Relaxed structures: Cs2K3NaH4F2

Biaxial strain was applied to Cs2K3NaH4F2 in the (001) plane. Positive strain is tensile. Indices refer to the conventional cell of the ordered crystal (C2). The atoms and the rest of the lattice relaxed, so that the only stress is the imposed one.

Cs2K3NaH4F2 (C2), relaxed in r2SCAN+SOC:
{"group": "C2", "cell": {"a": 6.533, "b": 13.507, "c": 6.539, "beta": 103.53}, "sites": [["Cs", "2a", 0, 0.993, 0], ["Cs", "2b", 0, 0.4958, 0.5], ["F", "2a", 0, 0.502, 0], ["F", "2b", 0, 0.9848, 0.5], ["H", "4c", 0.2352, 0.7004, 0.7331], ["H", "4c", 0.2375, 0.8136, 0.2658], ["K", "2a", 0, 0.3195, 0], ["K", "2a", 0, 0.6856, 0], ["K", "2b", 0, 0.1751, 0.5], ["Na", "2b", 0, 0.8161, 0.5]]}

Cs2K3NaH4F2 (C2), +0.5% biaxial strain in the (001) plane, relaxed in r2SCAN:
{"group": "C2", "cell": {"a": 6.567, "b": 13.576, "c": 6.51, "beta": 103.58}, "sites": [["Cs", "2a", 0, 0.9927, 0], ["Cs", "2b", 0, 0.4959, 0.5], ["F", "2a", 0, 0.502, 0], ["F", "2b", 0, 0.9849, 0.5], ["H", "4c", 0.2356, 0.7004, 0.7334], ["H", "4c", 0.2373, 0.8137, 0.266], ["K", "2a", 0, 0.3199, 0], ["K", "2a", 0, 0.6852, 0], ["K", "2b", 0, 0.1749, 0.5], ["Na", "2b", 0, 0.8164, 0.5]]}

Cs2K3NaH4F2 (C2), +0.5% biaxial strain in the (001) plane, relaxed in PBEsol:
{"group": "C2", "cell": {"a": 6.512, "b": 13.47, "c": 6.448, "beta": 103.83}, "sites": [["Cs", "2a", 0, 0.9923, 0], ["Cs", "2b", 0, 0.496, 0.5], ["F", "2a", 0, 0.5016, 0], ["F", "2b", 0, 0.9865, 0.5], ["H", "4c", 0.2355, 0.6986, 0.7335], ["H", "4c", 0.2374, 0.8151, 0.2651], ["K", "2a", 0, 0.3193, 0], ["K", "2a", 0, 0.6849, 0], ["K", "2b", 0, 0.1759, 0.5], ["Na", "2b", 0, 0.8161, 0.5]]}

Cs2K3NaH4F2 (C2), +0.5% biaxial strain in the (001) plane, relaxed in r2SCAN+SOC:
{"group": "C2", "cell": {"a": 6.566, "b": 13.574, "c": 6.51, "beta": 103.58}, "sites": [["Cs", "2a", 0, 0.9927, 0], ["Cs", "2b", 0, 0.4959, 0.5], ["F", "2a", 0, 0.502, 0], ["F", "2b", 0, 0.9849, 0.5], ["H", "4c", 0.2355, 0.7004, 0.7334], ["H", "4c", 0.2373, 0.8137, 0.266], ["K", "2a", 0, 0.3199, 0], ["K", "2a", 0, 0.6852, 0], ["K", "2b", 0, 0.1749, 0.5], ["Na", "2b", 0, 0.8164, 0.5]]}

Cs2K3NaH4F2 (C2), +1% biaxial strain in the (001) plane, relaxed in r2SCAN:
{"group": "C2", "cell": {"a": 6.6, "b": 13.643, "c": 6.48, "beta": 103.64}, "sites": [["Cs", "2a", 0, 0.9923, 0], ["Cs", "2b", 0, 0.4959, 0.5], ["F", "2a", 0, 0.502, 0], ["F", "2b", 0, 0.985, 0.5], ["H", "4c", 0.2359, 0.7003, 0.7337], ["H", "4c", 0.2371, 0.8138, 0.2661], ["K", "2a", 0, 0.3204, 0], ["K", "2a", 0, 0.6848, 0], ["K", "2b", 0, 0.1747, 0.5], ["Na", "2b", 0, 0.8167, 0.5]]}

Cs2K3NaH4F2 (C2), +1% biaxial strain in the (001) plane, relaxed in PBEsol:
{"group": "C2", "cell": {"a": 6.544, "b": 13.537, "c": 6.417, "beta": 103.87}, "sites": [["Cs", "2a", 0, 0.9919, 0], ["Cs", "2b", 0, 0.496, 0.5], ["F", "2a", 0, 0.5015, 0], ["F", "2b", 0, 0.9866, 0.5], ["H", "4c", 0.2358, 0.6986, 0.7338], ["H", "4c", 0.2373, 0.8152, 0.2653], ["K", "2a", 0, 0.3197, 0], ["K", "2a", 0, 0.6845, 0], ["K", "2b", 0, 0.1757, 0.5], ["Na", "2b", 0, 0.8164, 0.5]]}

Cs2K3NaH4F2 (C2), +1% biaxial strain in the (001) plane, relaxed in r2SCAN+SOC:
{"group": "C2", "cell": {"a": 6.599, "b": 13.642, "c": 6.48, "beta": 103.64}, "sites": [["Cs", "2a", 0, 0.9923, 0], ["Cs", "2b", 0, 0.4959, 0.5], ["F", "2a", 0, 0.502, 0], ["F", "2b", 0, 0.985, 0.5], ["H", "4c", 0.2359, 0.7003, 0.7337], ["H", "4c", 0.2371, 0.8138, 0.2661], ["K", "2a", 0, 0.3204, 0], ["K", "2a", 0, 0.6848, 0], ["K", "2b", 0, 0.1747, 0.5], ["Na", "2b", 0, 0.8167, 0.5]]}

Cs2K3NaH4F2 (C2), +1.5% biaxial strain in the (001) plane, relaxed in r2SCAN:
{"group": "C2", "cell": {"a": 6.633, "b": 13.711, "c": 6.451, "beta": 103.7}, "sites": [["Cs", "2a", 0, 0.992, 0], ["Cs", "2b", 0, 0.496, 0.5], ["F", "2a", 0, 0.502, 0], ["F", "2b", 0, 0.9851, 0.5], ["H", "4c", 0.2362, 0.7002, 0.734], ["H", "4c", 0.237, 0.8139, 0.2663], ["K", "2a", 0, 0.3208, 0], ["K", "2a", 0, 0.6844, 0], ["K", "2b", 0, 0.1745, 0.5], ["Na", "2b", 0, 0.817, 0.5]]}

Cs2K3NaH4F2 (C2), +1.5% biaxial strain in the (001) plane, relaxed in PBEsol:
{"group": "C2", "cell": {"a": 6.577, "b": 13.604, "c": 6.386, "beta": 103.91}, "sites": [["Cs", "2a", 0, 0.9916, 0], ["Cs", "2b", 0, 0.4961, 0.5], ["F", "2a", 0, 0.5015, 0], ["F", "2b", 0, 0.9866, 0.5], ["H", "4c", 0.2361, 0.6986, 0.734], ["H", "4c", 0.2371, 0.8153, 0.2655], ["K", "2a", 0, 0.3202, 0], ["K", "2a", 0, 0.6841, 0], ["K", "2b", 0, 0.1755, 0.5], ["Na", "2b", 0, 0.8167, 0.5]]}

Cs2K3NaH4F2 (C2), +1.5% biaxial strain in the (001) plane, relaxed in r2SCAN+SOC:
{"group": "C2", "cell": {"a": 6.632, "b": 13.709, "c": 6.451, "beta": 103.7}, "sites": [["Cs", "2a", 0, 0.992, 0], ["Cs", "2b", 0, 0.496, 0.5], ["F", "2a", 0, 0.502, 0], ["F", "2b", 0, 0.9851, 0.5], ["H", "4c", 0.2362, 0.7002, 0.734], ["H", "4c", 0.2369, 0.8139, 0.2663], ["K", "2a", 0, 0.3208, 0], ["K", "2a", 0, 0.6844, 0], ["K", "2b", 0, 0.1745, 0.5], ["Na", "2b", 0, 0.8169, 0.5]]}

Cs2K3NaH4F2 (C2), +1.5% biaxial strain in the (001) plane, other dimensions held, relaxed in r2SCAN:
{"group": "C2", "cell": {"a": 6.632, "b": 13.711, "c": 6.546, "beta": 103.72}, "sites": [["Cs", "2a", 0, 0.9919, 0], ["Cs", "2b", 0, 0.4957, 0.5], ["F", "2a", 0, 0.502, 0], ["F", "2b", 0, 0.985, 0.5], ["H", "4c", 0.2362, 0.7006, 0.734], ["H", "4c", 0.2372, 0.8137, 0.2656], ["K", "2a", 0, 0.3207, 0], ["K", "2a", 0, 0.6845, 0], ["K", "2b", 0, 0.1746, 0.5], ["Na", "2b", 0, 0.817, 0.5]]}

Cs2K3NaH4F2 (C2), +1.5% biaxial strain in the (001) plane, other dimensions held, relaxed in PBEsol:
{"group": "C2", "cell": {"a": 6.577, "b": 13.604, "c": 6.484, "beta": 103.99}, "sites": [["Cs", "2a", 0, 0.9915, 0], ["Cs", "2b", 0, 0.4957, 0.5], ["F", "2a", 0, 0.5016, 0], ["F", "2b", 0, 0.9866, 0.5], ["H", "4c", 0.236, 0.6989, 0.734], ["H", "4c", 0.2373, 0.8151, 0.2647], ["K", "2a", 0, 0.3201, 0], ["K", "2a", 0, 0.6842, 0], ["K", "2b", 0, 0.1756, 0.5], ["Na", "2b", 0, 0.8167, 0.5]]}

Cs2K3NaH4F2 (C2), +1.5% biaxial strain in the (001) plane, other dimensions held, relaxed in r2SCAN+SOC:
{"group": "C2", "cell": {"a": 6.632, "b": 13.709, "c": 6.545, "beta": 103.73}, "sites": [["Cs", "2a", 0, 0.9919, 0], ["Cs", "2b", 0, 0.4956, 0.5], ["F", "2a", 0, 0.502, 0], ["F", "2b", 0, 0.985, 0.5], ["H", "4c", 0.2362, 0.7006, 0.7339], ["H", "4c", 0.2372, 0.8137, 0.2656], ["K", "2a", 0, 0.3207, 0], ["K", "2a", 0, 0.6845, 0], ["K", "2b", 0, 0.1746, 0.5], ["Na", "2b", 0, 0.817, 0.5]]}
